Relaxed surfaces of CRe5N2W2 (P-6m2)

Miller indices refer to the conventional cell with roughly a = 2.9 Å, c = 17.1 Å. A slab's termination, or an adsorbate's site, needn't be the most stable one. Unless it was free, the lattice is the bulk crystal's, which may come from another functional.

A (0001) slab with C2N2Re8 beyond the crystal's formula (C4N6Re18W4), relaxed in r2SCAN:
32
Lattice="2.8512 0 0 0 4.9384 0 0 0 41.5728" pbc="T T F"
N 1.426 0.718 7.697
Re 0 1.667 8.71
Re 1.426 4.085 8.797
Re 1.426 0.82 10.873
Re 0 3.305 10.902
C 0 1.651 12.237
C 1.426 4.125 12.274
Re 1.426 0.829 13.663
Re 0 3.296 13.683
Re 0 1.646 15.755
Re 1.426 4.125 15.753
N 1.426 0.828 17.173
N 0 3.297 17.181
W 0 1.651 18.593
W 1.426 4.119 18.591
Re 1.426 0.824 20.786
Re 0 3.292 20.786
W 0 1.651 22.98
W 1.426 4.119 22.982
N 1.426 0.828 24.4
N 0 3.297 24.392
Re 0 1.646 25.818
Re 1.426 4.125 25.82
Re 1.426 0.829 27.91
Re 0 3.296 27.89
C 0 1.651 29.335
C 1.426 4.125 29.299
Re 1.426 0.82 30.7
Re 0 3.305 30.671
Re 1.426 4.085 32.776
Re 0 1.667 32.863
N 1.426 0.718 33.876

A (0001) slab with N2Re2W4 beyond the crystal's formula (C2N6Re12W8), relaxed in r2SCAN:
28
Lattice="2.8512 0 0 0 4.9384 0 0 0 38.9774" pbc="T T F"
N 1.426 0.501 7.683
W 0 1.548 8.647
W 1.426 3.932 8.831
Re 1.426 0.887 10.932
Re 0 3.354 11.04
W 0 1.695 13.176
W 1.426 4.182 13.163
N 1.426 0.879 14.594
N 0 3.342 14.578
Re 0 1.702 16.011
Re 1.426 4.169 16.007
Re 1.426 0.879 18.099
Re 0 3.348 18.099
C 0 1.703 19.489
C 1.426 4.171 19.489
Re 1.426 0.879 20.879
Re 0 3.348 20.879
Re 0 1.702 22.966
Re 1.426 4.169 22.97
N 1.426 0.879 24.383
N 0 3.342 24.4
W 0 1.695 25.801
W 1.426 4.182 25.814
Re 0 3.354 27.938
Re 1.426 0.887 28.045
W 1.426 3.932 30.146
W 0 1.548 30.331
N 1.426 0.501 31.295

A (0001) slab with N2ReW2 beyond the crystal's formula (CN4Re6W4), relaxed in r2SCAN:
15
Lattice="2.8512 0 0 -1.4256 2.4692 0 0 0 38.9774" pbc="T T F"
N 1.426 0.823 7.699
W 0 1.646 8.713
Re 1.426 0.823 11.012
W 0 1.646 13.158
N 1.426 0.823 14.598
Re 0 1.646 16.001
Re 1.426 0.823 18.098
C 0 1.646 19.489
Re 1.426 0.823 20.88
Re 0 1.646 22.977
N 1.426 0.823 24.38
W 0 1.646 25.819
Re 1.426 0.823 27.965
W 0 1.646 30.264
N 1.426 0.823 31.279
